Relaxed structures from a DFT study of S on C's site at the C core of the basal 90° Shockley partial in SiC (P63mc)

They can include metastable forms and reference structures, such as a clean host or a free molecule. Learned potentials proposed many of the starting structures, and made any amorphous part.

The defect in the dipole's cell (C447SSi448), relaxed in r2SCAN:
896
Lattice="19.5527 -20.1928 -1.5565 17.7566 20.1928 1.5522 0 0 12.3107" pbc="T T T"
Si 8.842 -2.354 -0.096
C 17.576 -17.964 -0.011
Si 19.369 -17.343 -0.004
C 19.454 -15.449 -0.007
Si 15.939 -14.794 -0.009
Si 21.244 -14.826 -0.006
C 15.969 -12.902 -0.011
C 21.283 -12.922 -0.01
Si 14.206 -12.272 -0.012
Si 19.512 -12.288 -0.01
Si 24.853 -12.314 -0.017
C 14.203 -10.398 -0.014
C 19.52 -10.395 -0.012
C 24.865 -10.401 -0.013
Si 12.427 -9.787 -0.014
Si 17.743 -9.765 -0.013
Si 23.084 -9.758 -0.012
Si 28.432 -9.763 -0.016
C 12.408 -7.91 -0.02
C 17.72 -7.871 -0.014
C 23.076 -7.846 -0.012
C 28.441 -7.833 -0.009
Si 8.876 -7.35 -0.029
Si 14.169 -7.281 -0.015
Si 19.49 -7.241 -0.014
Si 24.858 -7.2 -0.01
Si 30.232 -7.206 -0.017
C 8.874 -5.501 -0.049
C 14.127 -5.4 -0.015
C 19.437 -5.35 -0.014
C 24.829 -5.288 -0.006
C 30.258 -5.289 -0.021
Si 10.616 -4.865 -0.015
Si 5.401 -4.813 -0.008
Si 15.873 -4.745 -0.015
Si 21.203 -4.707 -0.014
Si 32.078 -4.689 -0.01
Si 26.619 -4.62 0.029
C 10.592 -3.008 -0.019
C 5.48 -2.929 0.002
C 15.767 -2.849 -0.015
C 21.09 -2.811 -0.018
C 32.159 -2.784 -0.015
Si 3.779 -2.238 0.025
Si 13.979 -2.249 -0.008
Si 19.272 -2.197 -0.015
Si 24.645 -2.117 0.007
Si 30.372 -2.108 -0.029
C 13.775 -0.354 -0.003
C 19.067 -0.311 -0.013
C 36.003 -0.304 -0.001
C 26.564 -2.685 0.089
C 4.033 -0.35 0.087
Si 5.938 0.216 0.144
Si 12.021 0.314 0.17
Si 27.173 0.537 0.367
Si 9.279 0.204 1.294
C 8.036 -3.079 1.436
Si 25.084 0.534 1.398
C 20.227 -17.98 1.539
C 22.119 -15.467 1.535
C 16.805 -15.431 1.529
Si 23.92 -14.855 1.528
Si 18.584 -14.808 1.53
C 13.326 -12.88 1.528
C 18.622 -12.911 1.528
C 23.954 -12.941 1.525
Si 16.856 -12.28 1.527
Si 22.179 -12.297 1.528
C 11.548 -10.408 1.526
C 16.859 -10.396 1.525
C 22.191 -10.395 1.527
C 27.539 -10.41 1.523
Si 9.771 -9.806 1.525
Si 15.083 -9.774 1.525
Si 20.409 -9.763 1.527
Si 25.76 -9.756 1.525
C 9.761 -7.942 1.516
C 15.061 -7.889 1.522
C 20.391 -7.862 1.526
C 25.761 -7.834 1.528
Si 11.522 -7.317 1.523
Si 16.823 -7.255 1.524
Si 22.168 -7.227 1.526
Si 27.548 -7.19 1.534
C 6.239 -5.472 1.53
C 11.497 -5.451 1.522
C 16.771 -5.367 1.523
C 22.12 -5.332 1.526
C 27.556 -5.269 1.545
Si 8.009 -4.899 1.49
Si 13.231 -4.779 1.521
Si 18.527 -4.725 1.523
Si 23.893 -4.677 1.53
Si 29.383 -4.657 1.532
C 13.149 -2.886 1.524
C 18.413 -2.831 1.522
C 23.779 -2.783 1.531
C 29.453 -2.76 1.533
Si 11.368 -2.294 1.518
Si 16.611 -2.215 1.527
Si 21.944 -2.175 1.525
Si 33.112 -2.173 1.529
C 16.399 -0.328 1.538
C 21.701 -0.293 1.522
C 33.355 -0.28 1.502
Si 19.906 0.33 1.528
Si 35.156 0.337 1.528
Si 29.925 0.395 1.524
C 8.959 2.109 1.464
C 14.39 2.182 1.535
C 19.733 2.221 1.531
C 24.915 2.386 1.547
Si 10.736 2.767 1.529
Si 16.164 2.827 1.533
Si 21.477 2.866 1.533
Si 31.858 2.895 1.545
C 5.25 4.691 1.544
C 10.69 4.665 1.53
C 16.073 4.715 1.534
C 21.401 4.749 1.541
C 31.921 4.782 1.544
Si 7.057 5.302 1.516
Si 12.471 5.32 1.534
Si 17.844 5.358 1.537
Si 23.151 5.404 1.549
Si 28.428 5.459 1.548
C 7.078 7.227 1.53
C 12.446 7.229 1.537
C 17.801 7.252 1.54
C 23.12 7.282 1.547
C 28.427 7.324 1.543
Si 10.654 7.853 1.535
Si 16.016 7.873 1.54
Si 21.344 7.887 1.543
Si 26.652 7.916 1.548
C 10.657 9.771 1.54
C 16.007 9.766 1.543
C 21.327 9.763 1.543
C 26.643 9.777 1.54
Si 14.229 10.403 1.543
Si 19.557 10.397 1.544
Si 24.865 10.383 1.542
C 24.861 12.249 1.54
C 14.249 12.309 1.547
C 19.567 12.286 1.547
Si 16.037 12.931 1.548
Si 21.342 12.898 1.547
C 2.877 -2.874 1.555
Si 6.356 -2.367 1.562
Si 27.661 -2.093 1.606
C 11.117 -0.407 1.586
C 1.332 -0.318 1.56
Si 3.142 0.298 1.579
Si 14.583 0.29 1.566
C 3.35 2.191 1.561
C 30.083 2.289 1.558
Si 5.183 2.784 1.557
Si 26.666 2.992 1.6
C 26.668 4.847 1.572
C 16.09 14.824 1.552
C 21.381 14.778 1.551
Si 17.886 15.45 1.554
C 17.996 17.345 1.562
Si 16.25 17.994 1.557
C 28.155 -0.24 1.736
C 6.711 -0.538 1.821
C 8.246 -0.541 2.601
Si 8.781 -2.365 2.945
C 8.874 -5.496 3.041
Si 10.605 -4.831 3.05
Si 24.687 -2.121 3.039
C 24.418 -0.238 2.995
C 30.816 -0.249 3.015
Si 22.565 0.36 3.039
Si 7.935 2.722 3
C 7.952 4.645 3.04
C 17.57 -17.963 3.069
Si 19.363 -17.341 3.074
C 19.451 -15.447 3.07
Si 15.95 -14.78 3.069
Si 21.24 -14.823 3.071
C 15.976 -12.895 3.067
C 21.281 -12.92 3.067
Si 14.208 -12.275 3.068
Si 19.511 -12.288 3.067
Si 24.854 -12.313 3.062
C 14.205 -10.401 3.065
C 19.519 -10.395 3.066
C 24.866 -10.4 3.064
Si 12.43 -9.792 3.063
Si 17.741 -9.766 3.065
Si 23.084 -9.758 3.065
Si 28.431 -9.761 3.065
C 12.414 -7.921 3.056
C 17.719 -7.872 3.063
C 23.076 -7.846 3.065
C 28.44 -7.832 3.073
Si 8.879 -7.348 3.056
Si 14.17 -7.28 3.058
Si 19.489 -7.242 3.064
Si 24.859 -7.201 3.066
Si 30.232 -7.206 3.075
C 14.128 -5.401 3.054
C 19.435 -5.352 3.063
C 24.832 -5.291 3.066
C 30.26 -5.29 3.084
Si 5.397 -4.824 3.08
Si 15.871 -4.744 3.06
Si 21.201 -4.709 3.064
Si 32.084 -4.697 3.075
Si 26.622 -4.622 3.073
C 5.474 -2.95 3.102
C 10.56 -2.938 3.051
C 15.767 -2.849 3.062
C 21.083 -2.816 3.062
C 32.178 -2.803 3.08
C 26.573 -2.69 3.076
Si 3.77 -2.25 3.097
Si 13.973 -2.244 3.068
Si 19.269 -2.199 3.062
Si 30.41 -2.112 3.07
C 3.952 -0.352 3.128
C 13.702 -0.361 3.116
C 19.057 -0.314 3.057
C 35.991 -0.302 3.08
Si 0.495 0.32 3.1
Si 17.261 0.314 3.066
Si 32.559 0.361 3.053
C 6.063 2.127 3.089
C 11.666 2.124 3.083
C 17.08 2.207 3.066
C 22.362 2.246 3.073
C 32.708 2.256 3.078
C 27.528 2.377 3.146
Si 2.485 2.828 3.101
Si 13.457 2.787 3.079
Si 18.835 2.846 3.068
Si 24.077 2.93 3.096
Si 34.484 2.872 3.079
Si 29.278 3 3.092
C 13.381 4.684 3.072
C 18.747 4.732 3.074
C 24.035 4.801 3.098
C 29.301 4.852 3.082
Si 9.755 5.282 3.065
Si 15.162 5.339 3.075
Si 20.506 5.375 3.078
Si 25.786 5.445 3.106
Si 31.071 5.438 3.082
C 9.758 7.21 3.074
C 15.124 7.241 3.078
C 20.465 7.262 3.081
C 25.771 7.311 3.091
Si 7.976 7.862 3.072
Si 13.334 7.863 3.078
Si 18.686 7.88 3.079
Si 23.995 7.903 3.085
Si 29.311 7.92 3.082
C 13.332 9.768 3.081
C 18.672 9.765 3.082
C 23.982 9.768 3.081
Si 11.552 10.419 3.08
Si 16.898 10.401 3.082
Si 22.208 10.388 3.083
C 11.566 12.343 3.084
C 16.915 12.298 3.086
C 22.209 12.264 3.085
Si 18.696 12.918 3.087
Si 23.98 12.861 3.081
Si 13.364 12.951 3.084
C 18.746 14.806 3.092
C 13.407 14.851 3.086
Si 20.531 15.426 3.093
Si 15.217 15.467 3.09
C 15.322 17.365 3.092
Si 18.902 17.979 3.103
Si 5.747 0.233 3.187
Si 11.807 0.224 3.175
Si 27.877 0.565 3.441
Si 8.308 0.205 4.357
C 8.045 -3.017 4.532
Si 29.969 0.541 4.473
C 8.791 2.079 4.53
C 20.224 -17.977 4.612
Si 22.032 -17.358 4.619
C 22.116 -15.463 4.609
C 16.803 -15.433 4.608
Si 18.583 -14.809 4.61
Si 23.917 -14.849 4.604
C 13.323 -12.888 4.607
C 18.622 -12.912 4.607
C 23.952 -12.938 4.601
Si 16.857 -12.28 4.607
Si 22.178 -12.296 4.605
C 11.55 -10.41 4.602
C 16.859 -10.395 4.605
C 22.19 -10.395 4.605
C 27.538 -10.411 4.601
Si 9.773 -9.812 4.602
Si 15.084 -9.773 4.602
Si 20.409 -9.761 4.604
Si 25.76 -9.756 4.604
C 9.765 -7.951 4.592
C 15.061 -7.888 4.599
C 20.393 -7.86 4.603
C 25.76 -7.832 4.606
Si 11.525 -7.323 4.589
Si 16.823 -7.255 4.6
Si 22.17 -7.224 4.604
Si 27.543 -7.18 4.612
C 6.249 -5.469 4.61
C 11.504 -5.458 4.579
C 16.771 -5.369 4.599
C 22.127 -5.326 4.602
C 27.533 -5.246 4.624
Si 8.011 -4.874 4.573
Si 13.243 -4.795 4.595
Si 18.528 -4.726 4.601
Si 23.905 -4.671 4.602
Si 29.337 -4.606 4.609
C 2.876 -2.868 4.635
C 13.176 -2.913 4.598
C 18.416 -2.833 4.6
C 23.813 -2.768 4.593
C 29.335 -2.631 4.605
Si 11.402 -2.366 4.614
Si 6.361 -2.303 4.635
Si 16.618 -2.215 4.599
Si 21.957 -2.174 4.593
Si 33.122 -2.174 4.611
C 1.344 -0.318 4.65
C 16.424 -0.328 4.601
C 21.706 -0.294 4.568
C 33.353 -0.282 4.608
Si 14.615 0.291 4.607
Si 19.911 0.329 4.584
Si 35.151 0.338 4.62
Si 25.124 0.386 4.595
C 3.361 2.188 4.646
C 14.411 2.184 4.604
C 19.731 2.221 4.603
C 24.962 2.284 4.628
C 30.141 2.391 4.621
Si 10.679 2.687 4.596
Si 5.198 2.78 4.644
Si 16.174 2.829 4.605
Si 21.472 2.866 4.609
Si 31.891 2.938 4.619
C 10.656 4.622 4.607
C 5.254 4.687 4.626
C 16.079 4.717 4.611
C 21.399 4.751 4.616
C 26.665 4.834 4.648
C 31.941 4.81 4.619
Si 7.061 5.294 4.598
Si 12.454 5.299 4.609
Si 17.848 5.36 4.613
Si 23.146 5.417 4.624
Si 28.428 5.448 4.631
C 7.079 7.222 4.609
C 12.437 7.218 4.614
C 17.803 7.253 4.618
C 23.117 7.29 4.624
C 28.427 7.317 4.623
Si 10.652 7.856 4.613
Si 16.017 7.873 4.616
Si 21.342 7.89 4.621
Si 26.652 7.914 4.627
C 10.657 9.773 4.618
C 16.007 9.767 4.619
C 21.326 9.765 4.621
C 26.643 9.774 4.618
Si 14.229 10.406 4.619
Si 19.556 10.397 4.621
Si 24.866 10.382 4.62
C 24.863 12.249 4.619
C 14.248 12.312 4.623
C 19.566 12.285 4.625
Si 16.037 12.932 4.624
Si 21.34 12.895 4.625
C 16.089 14.825 4.628
C 21.377 14.774 4.631
Si 17.885 15.451 4.631
C 17.994 17.348 4.639
Si 16.245 17.995 4.634
Si 27.382 -2.066 4.671
C 6.561 -0.406 4.74
Si 3.164 0.296 4.681
Si 26.672 2.973 4.673
C 11.008 -0.537 4.811
C 26.897 -0.234 4.796
C 9.472 -0.556 5.555
Si 8.964 -2.389 5.996
C 17.575 -17.964 6.145
C 19.453 -15.448 6.149
Si 15.939 -14.794 6.146
C 15.97 -12.903 6.145
C 21.283 -12.921 6.146
Si 14.207 -12.274 6.143
Si 19.512 -12.288 6.145
Si 24.853 -12.314 6.14
C 14.205 -10.4 6.141
C 19.52 -10.395 6.143
C 24.865 -10.401 6.142
Si 12.429 -9.791 6.14
Si 17.742 -9.765 6.142
Si 23.084 -9.758 6.143
Si 28.432 -9.762 6.14
C 12.412 -7.917 6.134
C 17.72 -7.871 6.14
C 23.076 -7.846 6.143
C 28.44 -7.833 6.146
Si 8.88 -7.357 6.127
Si 14.17 -7.282 6.138
Si 19.491 -7.242 6.141
Si 24.858 -7.2 6.145
Si 30.232 -7.206 6.138
C 8.886 -5.509 6.105
C 14.13 -5.403 6.137
C 19.438 -5.351 6.139
C 24.829 -5.288 6.149
C 30.258 -5.289 6.135
Si 10.638 -4.891 6.132
Si 5.398 -4.815 6.146
Si 15.876 -4.748 6.138
Si 21.205 -4.708 6.14
Si 32.078 -4.689 6.145
C 10.65 -3.059 6.14
C 15.781 -2.855 6.14
C 21.093 -2.812 6.135
C 32.158 -2.784 6.141
Si 13.998 -2.251 6.135
Si 19.278 -2.198 6.135
Si 30.372 -2.108 6.127
C 13.811 -0.36 6.146
C 19.083 -0.312 6.131
C 24.239 -0.263 6.098
C 30.638 -0.216 6.079
Si 17.283 0.315 6.132
Si 22.498 0.35 6.121
Si 32.492 0.372 6.126
C 11.703 2.125 6.122
C 17.087 2.207 6.142
C 22.351 2.245 6.144
Si 7.953 2.72 6.113
Si 13.48 2.802 6.133
Si 18.84 2.845 6.145
C 7.959 4.644 6.137
C 13.39 4.693 6.146
Si 9.758 5.287 6.142
Si 15.168 5.344 6.148
Si 19.367 -17.342 6.152
Si 21.243 -14.825 6.15
Si 26.619 -4.62 6.184
C 5.475 -2.931 6.157
C 26.564 -2.685 6.244
Si 3.775 -2.24 6.18
Si 24.646 -2.117 6.162
C 4.032 -0.347 6.243
C 35.997 -0.303 6.152
Si 12.006 0.232 6.161
Si 0.483 0.323 6.171
C 6.096 2.14 6.203
C 32.696 2.257 6.157
C 27.517 2.354 6.225
Si 24.071 2.934 6.15
Si 29.27 2.948 6.175
Si 34.479 2.868 6.161
C 18.75 4.732 6.152
C 24.032 4.802 6.156
C 29.295 4.821 6.169
Si 20.508 5.375 6.156
Si 25.786 5.442 6.18
Si 31.065 5.426 6.16
C 9.759 7.213 6.15
C 15.127 7.244 6.154
C 20.466 7.262 6.159
C 25.771 7.309 6.167
Si 7.977 7.862 6.15
Si 13.337 7.863 6.151
Si 18.687 7.881 6.157
Si 23.995 7.902 6.163
Si 29.312 7.92 6.159
C 13.334 9.767 6.156
C 18.672 9.766 6.16
C 23.982 9.767 6.16
Si 11.554 10.415 6.158
Si 16.898 10.401 6.159
Si 22.21 10.388 6.16
C 11.572 12.332 6.163
C 16.914 12.298 6.163
C 22.212 12.266 6.162
Si 13.366 12.949 6.164
Si 18.695 12.919 6.164
Si 23.986 12.862 6.16
C 13.413 14.847 6.168
C 18.745 14.807 6.17
Si 20.53 15.429 6.172
Si 15.219 15.466 6.169
C 15.326 17.364 6.173
Si 18.901 17.979 6.184
Si 5.913 0.241 6.314
Si 27.173 0.537 6.523
Si 9.42 0.204 7.403
C 8.061 -3.034 7.539
Si 8.018 -4.881 7.622
Si 25.083 0.534 7.554
C 8.985 2.093 7.59
Si 10.767 2.772 7.649
C 20.227 -17.98 7.694
C 22.118 -15.467 7.691
C 16.805 -15.431 7.685
Si 23.92 -14.855 7.687
Si 18.584 -14.808 7.686
C 13.327 -12.88 7.683
C 18.623 -12.911 7.684
C 23.953 -12.941 7.682
Si 16.857 -12.28 7.682
Si 22.178 -12.297 7.684
C 11.549 -10.408 7.682
C 16.86 -10.396 7.681
C 22.191 -10.395 7.682
C 27.54 -10.411 7.679
Si 9.771 -9.809 7.681
Si 15.084 -9.775 7.68
Si 20.409 -9.763 7.682
Si 25.76 -9.757 7.681
C 9.763 -7.945 7.672
C 15.063 -7.891 7.676
C 20.391 -7.862 7.681
C 25.761 -7.834 7.684
Si 11.528 -7.331 7.678
Si 16.825 -7.257 7.678
Si 22.168 -7.227 7.682
Si 27.548 -7.19 7.689
C 6.248 -5.462 7.68
C 11.511 -5.471 7.676
C 16.776 -5.37 7.677
C 22.12 -5.332 7.681
C 27.555 -5.269 7.701
Si 13.243 -4.79 7.674
Si 18.532 -4.727 7.678
Si 23.894 -4.678 7.685
Si 29.383 -4.657 7.688
C 2.87 -2.876 7.704
C 13.178 -2.896 7.678
C 18.425 -2.834 7.676
C 23.779 -2.783 7.686
C 29.452 -2.76 7.688
Si 6.361 -2.359 7.698
Si 11.409 -2.317 7.659
Si 16.631 -2.217 7.674
Si 21.945 -2.176 7.681
Si 33.111 -2.173 7.685
C 11.211 -0.423 7.686
C 1.319 -0.317 7.708
C 16.456 -0.329 7.671
C 21.702 -0.294 7.677
C 33.353 -0.28 7.658
Si 3.12 0.303 7.726
Si 14.671 0.298 7.662
Si 19.908 0.329 7.682
Si 35.154 0.337 7.683
Si 29.925 0.395 7.68
C 3.345 2.196 7.713
C 14.414 2.189 7.676
C 19.733 2.221 7.686
C 30.083 2.289 7.714
C 24.914 2.386 7.703
Si 5.177 2.799 7.713
Si 16.18 2.834 7.681
Si 21.477 2.866 7.688
Si 31.858 2.895 7.701
C 5.246 4.699 7.699
C 10.695 4.668 7.677
C 16.081 4.721 7.688
C 21.402 4.749 7.696
C 26.667 4.847 7.728
C 31.921 4.781 7.699
Si 7.057 5.301 7.675
Si 12.477 5.326 7.684
Si 17.85 5.362 7.69
Si 23.152 5.404 7.704
Si 28.428 5.459 7.703
C 7.078 7.226 7.687
C 12.447 7.232 7.691
C 17.803 7.254 7.695
C 23.121 7.281 7.702
C 28.427 7.323 7.698
Si 10.655 7.855 7.691
Si 16.018 7.876 7.693
Si 21.344 7.888 7.699
Si 26.652 7.914 7.704
C 10.657 9.772 7.697
C 16.007 9.768 7.697
C 21.328 9.764 7.699
C 26.643 9.774 7.696
Si 14.229 10.404 7.698
Si 19.557 10.397 7.699
Si 24.866 10.381 7.698
C 24.863 12.247 7.696
C 14.248 12.309 7.702
C 19.567 12.286 7.702
Si 16.037 12.93 7.703
Si 21.342 12.897 7.702
C 16.089 14.823 7.707
C 21.38 14.777 7.706
Si 17.884 15.449 7.709
C 17.991 17.344 7.717
Si 16.246 17.995 7.711
Si 27.661 -2.093 7.761
Si 26.665 2.991 7.755
C 6.743 -0.526 7.932
C 28.155 -0.24 7.892
C 8.291 -0.533 8.682
Si 8.786 -2.363 9.086
Si 12.119 0.316 9.064
C 17.571 -17.964 9.225
Si 19.365 -17.342 9.23
C 19.451 -15.448 9.227
Si 15.95 -14.781 9.224
Si 21.241 -14.825 9.227
C 15.976 -12.895 9.223
C 21.281 -12.921 9.223
Si 14.208 -12.275 9.223
Si 19.511 -12.288 9.223
Si 24.855 -12.317 9.217
C 14.206 -10.401 9.221
C 19.52 -10.395 9.222
C 24.867 -10.402 9.22
Si 12.431 -9.792 9.221
Si 17.742 -9.766 9.221
Si 23.085 -9.759 9.221
Si 28.432 -9.762 9.22
C 12.416 -7.921 9.217
C 17.719 -7.872 9.219
C 23.076 -7.847 9.221
C 28.44 -7.833 9.229
Si 8.875 -7.345 9.206
Si 14.173 -7.285 9.214
Si 19.49 -7.242 9.22
Si 24.859 -7.202 9.222
Si 30.232 -7.207 9.231
C 8.867 -5.487 9.184
C 14.137 -5.405 9.21
C 19.436 -5.352 9.219
C 24.832 -5.291 9.221
C 30.26 -5.29 9.239
Si 10.604 -4.856 9.184
Si 5.397 -4.82 9.228
Si 15.882 -4.747 9.215
Si 21.202 -4.709 9.22
Si 32.084 -4.697 9.231
Si 26.622 -4.622 9.229
C 10.56 -2.964 9.172
C 5.473 -2.948 9.235
C 15.788 -2.853 9.215
C 21.085 -2.817 9.219
C 32.178 -2.803 9.236
C 26.572 -2.69 9.232
Si 3.766 -2.249 9.24
Si 14.01 -2.247 9.204
Si 19.272 -2.2 9.219
Si 24.686 -2.121 9.195
Si 30.41 -2.112 9.226
C 13.858 -0.352 9.201
C 19.061 -0.315 9.217
C 35.99 -0.302 9.235
C 24.416 -0.238 9.151
C 30.817 -0.249 9.171
Si 17.27 0.315 9.221
Si 22.562 0.359 9.197
Si 32.56 0.361 9.21
C 6.063 2.13 9.229
C 11.726 2.156 9.194
C 17.082 2.208 9.223
C 22.36 2.246 9.23
C 32.709 2.256 9.234
Si 7.947 2.693 9.152
Si 13.499 2.826 9.219
Si 18.837 2.846 9.224
Si 34.484 2.871 9.235
Si 29.278 3 9.248
C 7.959 4.627 9.192
C 13.398 4.706 9.224
C 18.749 4.733 9.23
C 29.301 4.852 9.238
Si 9.76 5.274 9.217
Si 15.175 5.352 9.229
Si 20.508 5.375 9.234
Si 31.071 5.438 9.238
C 9.76 7.204 9.229
C 15.13 7.249 9.233
C 20.466 7.263 9.236
C 25.771 7.311 9.247
Si 7.978 7.859 9.228
Si 13.337 7.864 9.233
Si 18.687 7.881 9.235
Si 23.995 7.903 9.241
Si 29.311 7.92 9.238
C 13.332 9.769 9.237
C 18.672 9.766 9.237
C 23.982 9.768 9.237
Si 11.552 10.419 9.236
Si 16.898 10.402 9.237
Si 22.209 10.389 9.238
C 11.566 12.343 9.24
C 16.915 12.298 9.241
C 22.212 12.268 9.24
Si 18.695 12.918 9.242
Si 23.985 12.865 9.235
Si 13.364 12.952 9.24
C 18.745 14.806 9.247
C 13.407 14.851 9.242
Si 20.529 15.425 9.247
Si 15.217 15.467 9.245
C 15.32 17.365 9.248
C 3.929 -0.352 9.254
Si 5.717 0.242 9.287
Si 0.492 0.32 9.255
C 27.528 2.378 9.302
Si 2.485 2.828 9.257
Si 24.076 2.929 9.252
C 24.034 4.8 9.254
Si 25.786 5.445 9.262
Si 18.896 17.979 9.255
Si 27.877 0.565 9.597
Si 8.245 0.175 10.58
Si 29.969 0.541 10.628
C 9.763 -7.942 10.745
Si 11.522 -7.316 10.747
C 11.499 -5.439 10.738
Si 8.006 -4.86 10.723
Si 13.255 -4.807 10.747
C 8.033 -3.006 10.671
C 13.19 -2.913 10.742
C 23.812 -2.767 10.75
Si 11.402 -2.526 10.736
S 11.016 -0.397 10.705
C 21.702 -0.293 10.727
Si 19.904 0.329 10.747
C 8.802 2.052 10.69
Si 10.69 2.667 10.736
C 20.227 -17.979 10.768
C 22.119 -15.467 10.765
C 16.803 -15.433 10.764
Si 23.92 -14.856 10.759
Si 18.583 -14.81 10.766
C 13.323 -12.887 10.762
C 18.622 -12.912 10.763
C 23.953 -12.942 10.756
Si 16.857 -12.28 10.763
Si 22.179 -12.298 10.76
C 11.549 -10.407 10.759
C 16.859 -10.395 10.761
C 22.191 -10.396 10.76
C 27.539 -10.413 10.755
Si 9.772 -9.806 10.757
Si 15.084 -9.773 10.759
Si 20.41 -9.762 10.76
Si 25.76 -9.757 10.759
C 15.061 -7.887 10.757
C 20.393 -7.86 10.759
C 25.76 -7.832 10.762
Si 16.824 -7.255 10.758
Si 22.171 -7.225 10.759
Si 27.543 -7.181 10.768
C 6.247 -5.464 10.761
C 16.772 -5.368 10.757
C 22.126 -5.326 10.759
C 27.533 -5.246 10.779
Si 18.529 -4.726 10.758
Si 23.905 -4.67 10.758
Si 29.337 -4.606 10.764
C 2.881 -2.867 10.787
C 18.416 -2.832 10.758
C 29.335 -2.631 10.76
Si 6.342 -2.294 10.77
Si 16.619 -2.214 10.76
Si 21.955 -2.174 10.751
Si 33.123 -2.174 10.767
Si 27.381 -2.066 10.827
C 6.463 -0.405 10.809
C 1.347 -0.319 10.802
C 16.425 -0.326 10.766
C 33.355 -0.282 10.765
Si 3.171 0.291 10.832
Si 14.628 0.305 10.767
Si 35.153 0.337 10.777
Si 25.124 0.386 10.751
C 3.365 2.184 10.798
C 14.411 2.194 10.762
C 19.728 2.221 10.762
C 24.962 2.284 10.784
C 30.141 2.392 10.777
Si 5.204 2.769 10.797
Si 16.179 2.833 10.764
Si 21.47 2.866 10.766
Si 31.892 2.938 10.774
Si 26.672 2.973 10.829
C 10.665 4.607 10.755
C 5.257 4.68 10.78
C 16.082 4.721 10.767
C 21.398 4.751 10.772
C 26.665 4.834 10.804
C 31.941 4.81 10.775
Si 7.065 5.284 10.752
Si 12.459 5.301 10.763
Si 17.85 5.361 10.77
Si 23.145 5.417 10.78
Si 28.428 5.449 10.787
C 7.081 7.216 10.762
C 12.438 7.218 10.769
C 17.804 7.254 10.773
C 23.116 7.29 10.779
C 28.427 7.317 10.779
Si 10.653 7.854 10.768
Si 16.019 7.877 10.773
Si 21.342 7.891 10.776
Si 26.652 7.915 10.783
C 10.657 9.772 10.773
C 16.008 9.769 10.776
C 21.326 9.766 10.777
C 26.643 9.775 10.774
Si 14.229 10.407 10.775
Si 19.556 10.397 10.777
Si 24.866 10.383 10.775
C 14.248 12.312 10.779
C 19.566 12.285 10.78
C 24.862 12.251 10.773
Si 16.037 12.932 10.78
Si 21.341 12.897 10.78
C 16.089 14.825 10.784
C 21.378 14.775 10.783
Si 17.885 15.451 10.787
C 17.993 17.348 10.794
Si 16.245 17.995 10.79
C 26.897 -0.234 10.952
C 8.848 -0.578 12.081
C 30.639 -0.216 12.235
C 24.238 -0.262 12.254
Si 0.492 0.321 12.329
Si 17.258 0.315 12.307
Si 22.497 0.35 12.277
Si 32.493 0.372 12.282
C 11.7 2.153 12.302
C 17.078 2.207 12.306
C 22.351 2.245 12.3
C 32.697 2.258 12.312
Si 7.955 2.706 12.275
Si 2.485 2.829 12.33
Si 13.483 2.817 12.297
Si 18.835 2.844 12.305
Si 24.071 2.934 12.306
Si 29.27 2.948 12.331
Si 34.48 2.868 12.316
C 7.961 4.637 12.29
C 13.391 4.7 12.303
C 18.747 4.73 12.309
C 24.032 4.802 12.312
C 29.295 4.821 12.324
Si 9.76 5.275 12.296
Si 15.169 5.347 12.305
Si 20.507 5.374 12.312
Si 25.785 5.443 12.335
Si 31.064 5.427 12.316
C 9.761 7.206 12.304
C 15.128 7.245 12.309
C 20.466 7.262 12.314
C 25.771 7.31 12.323
Si 7.978 7.858 12.303
Si 13.336 7.862 12.308
Si 18.686 7.88 12.314
Si 23.995 7.903 12.318
Si 29.311 7.922 12.315
C 13.334 9.766 12.312
C 18.672 9.765 12.316
C 23.982 9.768 12.315
Si 11.554 10.414 12.313
Si 16.898 10.402 12.316
Si 22.209 10.39 12.316
C 11.572 12.331 12.318
C 16.915 12.299 12.319
C 22.212 12.268 12.317
Si 13.366 12.949 12.32
Si 18.696 12.919 12.32
Si 23.985 12.866 12.314
C 13.413 14.847 12.324
C 18.746 14.808 12.324
Si 20.532 15.43 12.326
Si 15.22 15.466 12.324
C 15.328 17.364 12.329
Si 18.905 17.98 12.337
C 6.102 2.126 12.355
C 27.517 2.354 12.38
